Relaxed point defects in Zr2ZnN3 (R3m)

Each is one defect in a periodic cell, named by the atoms that it adds and removes. Nearby atoms may have rearranged, and its site needn't be the most stable one. Unless it was free, the lattice is the bulk crystal's, which may come from another functional.

One N vacancy (N26Zn9Zr18), relaxed in r2SCAN:
53
Lattice="-1.6263 -4.6947 8.0179 -3.2526 -3.7558 -8.0179 9.7578 0 0" pbc="T T T"
N -0.002 -3.755 -8.009
N 3.258 -3.762 -8.002
N -1.587 -2.772 -5.571
N 4.832 -2.79 -5.567
N 1.631 -2.806 -5.545
Zr -0.044 -3.755 -4.27
Zr 6.519 -3.763 -4.301
Zr 3.282 -3.747 -4.26
N 1.624 -4.702 -2.964
N -1.628 -4.694 -2.928
N 4.873 -4.693 -2.94
N 0.007 -1.866 -2.935
N 3.245 -1.874 -2.941
N 6.501 -1.874 -2.94
Zn 3.26 -5.658 -1.894
Zn -3.263 -5.638 -1.888
Zn 0 -5.634 -1.89
Zn -1.628 -2.806 -1.888
Zn 1.619 -2.819 -1.9
Zn 4.89 -2.823 -1.89
N -0.002 -5.632 0.025
N 3.261 -5.635 0.016
N 6.498 -5.629 0.021
N 1.625 -2.815 0.009
N 4.881 -2.818 0.021
N 8.124 -2.813 0.021
Zr -1.644 -6.584 1.027
Zr 1.635 -6.577 1.02
Zr 3.237 -3.751 1.026
Zr 6.509 -3.758 1.036
Zr 0.001 -3.735 1.027
Zr 4.867 -0.927 1.026
Zr 4.878 -6.533 1.131
Zr 1.657 -0.957 1.137
Zr 8.097 -0.958 1.131
N -0.019 -1.935 2.447
N 3.263 -1.884 2.44
N -1.624 -4.696 2.485
N 1.62 -4.704 2.473
N 4.88 -4.695 2.459
N 6.506 -1.878 2.459
Zr 1.604 -2.779 3.748
Zr 3.259 -5.663 3.758
Zr 6.513 -5.66 3.792
Zr -0.019 -5.623 3.802
Zr 4.867 -2.81 3.767
Zr 8.158 -2.81 3.792
N 6.49 -3.747 5.042
N -0.007 -3.768 5.083
N 3.258 -3.75 5.054
Zn 1.624 -4.687 6.118
Zn 4.903 -4.689 6.124
Zn -1.596 -4.712 6.485
